Relaxed structures from a DFT study of these cases:
- Ta in place of one Al atom in the top plane of the Al/Co-terminated CoAl(110) surface
- Ta in place of one Al atom 2.1 Å below the Al/Co-terminated CoAl(110) surface
- Ta in place of one Al atom 4.1 Å below the Al/Co-terminated CoAl(110) surface

They can include metastable forms, forms that only their symmetry keeps from distorting, and reference structures, such as a clean host or a free molecule. Many lattices were held, and may come from another functional. Learned potentials proposed many of the starting structures, and made any amorphous part.

A slab (35 Al, 36 Co and 1 Ta atoms), relaxed in rev-vdW-DF2 with the first 24 atoms held:
72
Lattice="8.509 0 0 -2.8363 8.0223 0 0 0 23.5" pbc="T T F"
Al 0 0 5.5
Co 6.145 0.669 5.5
Al 3.782 1.337 5.5
Co 1.418 2.006 5.5
Al -0.945 2.674 5.5
Co 5.2 3.343 5.5
Al 2.836 4.011 5.5
Co 0.473 4.68 5.5
Al -1.891 5.348 5.5
Co 4.255 6.017 5.5
Al 1.891 6.685 5.5
Co -0.473 7.354 5.5
Co 4.255 0 7.506
Al 1.891 0.669 7.506
Co -0.473 1.337 7.506
Al 5.673 2.006 7.506
Co 3.309 2.674 7.506
Al 0.945 3.343 7.506
Co -1.418 4.011 7.506
Al 4.727 4.68 7.506
Co 2.364 5.348 7.506
Al 0 6.017 7.506
Co -2.364 6.685 7.506
Al 3.782 7.354 7.506
Al 0 0.001 9.504
Co 6.145 0.67 9.515
Al 3.782 1.337 9.507
Co 1.418 2.006 9.515
Al -0.946 2.674 9.507
Co 5.201 3.341 9.515
Al 2.836 4.01 9.504
Co 0.473 4.679 9.514
Al -1.89 5.347 9.504
Co 4.255 6.017 9.505
Al 1.89 6.686 9.504
Co -0.473 7.355 9.514
Co 4.261 0.001 11.515
Al 1.893 0.669 11.526
Co 8.032 1.334 11.514
Al 5.673 2.006 11.532
Co 3.314 2.677 11.514
Al 0.943 3.342 11.526
Co 7.085 4.01 11.515
Al 4.724 4.689 11.516
Co 2.363 5.348 11.502
Al 0 6.017 11.525
Co -2.363 6.686 11.502
Al 3.786 7.345 11.516
Co 6.148 0.668 13.544
Al 3.769 1.334 13.531
Co 1.418 2.006 13.517
Al -0.933 2.677 13.531
Co 5.198 3.343 13.544
Al 2.826 4.023 13.52
Co 0.465 4.679 13.514
Al -1.893 5.364 13.522
Co 4.255 6.017 13.517
Al 1.893 6.669 13.521
Co -0.465 7.355 13.514
Al -2.826 8.011 13.52
Co 8.044 1.295 15.446
Co 3.302 2.716 15.446
Co 7.056 4.039 15.444
Co 1.453 7.995 15.444
Co 2.349 5.336 15.451
Co -2.349 6.698 15.451
Ta 5.673 2.006 15.636
Al 1.93 0.669 15.669
Al 0.906 3.343 15.669
Al 4.712 4.718 15.73
Al 0 6.017 15.678
Al 3.797 7.316 15.73

A slab (35 Al, 36 Co and 1 Ta atoms), relaxed in rev-vdW-DF2 with the first 24 atoms held:
72
Lattice="8.509 0 0 -2.8363 8.0223 0 0 0 23.5" pbc="T T F"
Al 0 0 5.5
Co 6.145 0.669 5.5
Al 3.782 1.337 5.5
Co 1.418 2.006 5.5
Al -0.945 2.674 5.5
Co 5.2 3.343 5.5
Al 2.836 4.011 5.5
Co 0.473 4.68 5.5
Al -1.891 5.348 5.5
Co 4.255 6.017 5.5
Al 1.891 6.685 5.5
Co -0.473 7.354 5.5
Co 4.255 0 7.506
Al 1.891 0.669 7.506
Co -0.473 1.337 7.506
Al 5.673 2.006 7.506
Co 3.309 2.674 7.506
Al 0.945 3.343 7.506
Co -1.418 4.011 7.506
Al 4.727 4.68 7.506
Co 2.364 5.348 7.506
Al 0 6.017 7.506
Co -2.364 6.685 7.506
Al 3.782 7.354 7.506
Al 0 0 9.505
Co 6.146 0.669 9.513
Al 3.784 1.333 9.498
Co 1.42 2.005 9.515
Al -0.945 2.675 9.507
Co 5.199 3.341 9.515
Al 2.836 4.011 9.507
Co 0.473 4.681 9.515
Al -1.891 5.347 9.507
Co 4.252 6.018 9.515
Al 1.889 6.69 9.498
Co -0.474 7.353 9.513
Co 4.254 0 11.508
Al 1.893 0.664 11.527
Co -0.471 1.334 11.512
Al 5.677 2.002 11.528
Co 3.315 2.662 11.51
Al 0.939 3.339 11.524
Co -1.418 4.011 11.519
Al 4.734 4.683 11.524
Co 2.358 5.36 11.51
Al -0.005 6.02 11.528
Co 6.143 6.688 11.512
Al 3.779 7.358 11.527
Al 0 0 13.535
Co 6.155 0.673 13.516
Co 1.411 1.983 13.531
Al -0.929 2.666 13.541
Co 5.227 3.334 13.531
Co 0.445 4.688 13.531
Al 6.601 5.356 13.541
Co 4.261 6.039 13.531
Co -0.483 7.349 13.516
Al 3.793 1.311 13.553
Ta 2.836 4.011 13.628
Al 1.879 6.712 13.553
Co 4.254 0 15.482
Co -0.459 1.334 15.455
Co 3.328 2.631 15.533
Co -1.419 4.011 15.452
Co 2.343 5.391 15.533
Co 6.131 6.688 15.455
Al 1.883 0.644 15.695
Al 5.7 1.993 15.693
Al 0.929 3.337 15.73
Al 4.742 4.685 15.73
Al -0.028 6.03 15.693
Al 3.788 7.378 15.694

A slab (35 Al, 36 Co and 1 Ta atoms), relaxed in rev-vdW-DF2 with the first 24 atoms held:
72
Lattice="8.509 0 0 -2.8363 8.0223 0 0 0 23.5" pbc="T T F"
Al 0 0 5.5
Co 6.145 0.669 5.5
Al 3.782 1.337 5.5
Co 1.418 2.006 5.5
Al -0.945 2.674 5.5
Co 5.2 3.343 5.5
Al 2.836 4.011 5.5
Co 0.473 4.68 5.5
Al -1.891 5.348 5.5
Co 4.255 6.017 5.5
Al 1.891 6.685 5.5
Co -0.473 7.354 5.5
Co 4.255 0 7.506
Al 1.891 0.669 7.506
Co -0.473 1.337 7.506
Al 5.673 2.006 7.506
Co 3.309 2.674 7.506
Al 0.945 3.343 7.506
Co -1.418 4.011 7.506
Al 4.727 4.68 7.506
Co 2.364 5.348 7.506
Al 0 6.017 7.506
Co -2.364 6.685 7.506
Al 3.782 7.354 7.506
Al 8.502 0.003 9.51
Co 6.145 0.672 9.522
Al 3.783 1.343 9.51
Co 1.418 2.006 9.516
Al 7.562 2.669 9.51
Co 5.2 3.339 9.522
Al 2.844 4.008 9.51
Co 0.478 4.668 9.514
Al 6.602 5.342 9.497
Co 4.255 6.017 9.527
Al 1.908 6.692 9.497
Co -0.478 7.365 9.514
Co 4.261 0.021 11.533
Co 8.029 1.334 11.528
Al 5.673 2.006 11.544
Co 3.317 2.678 11.528
Co 7.085 3.99 11.533
Al 4.741 4.672 11.544
Co 2.388 5.339 11.533
Co 6.122 6.695 11.533
Al 3.769 7.362 11.544
Al 1.879 0.699 11.551
Al 0.958 3.313 11.551
Ta 0 6.017 11.567
Co 6.143 0.673 13.532
Co 1.418 2.006 13.55
Co 5.203 3.338 13.532
Co 4.255 6.017 13.528
Al 8.498 0.006 13.567
Al 3.783 1.347 13.567
Al 7.563 2.665 13.568
Al 2.848 4.006 13.567
Co 0.481 4.663 13.57
Al 6.598 5.341 13.592
Al 1.911 6.693 13.592
Co -0.48 7.371 13.57
Co 4.245 0.009 15.486
Co 8.035 1.336 15.484
Co 3.311 2.676 15.483
Co -1.408 4.004 15.487
Co 2.365 5.337 15.486
Co -2.364 6.697 15.487
Al 1.884 0.688 15.736
Al 5.673 2.006 15.693
Al 0.953 3.324 15.736
Al 4.732 4.679 15.691
Al 0.001 6.018 15.721
Al 3.777 7.355 15.691
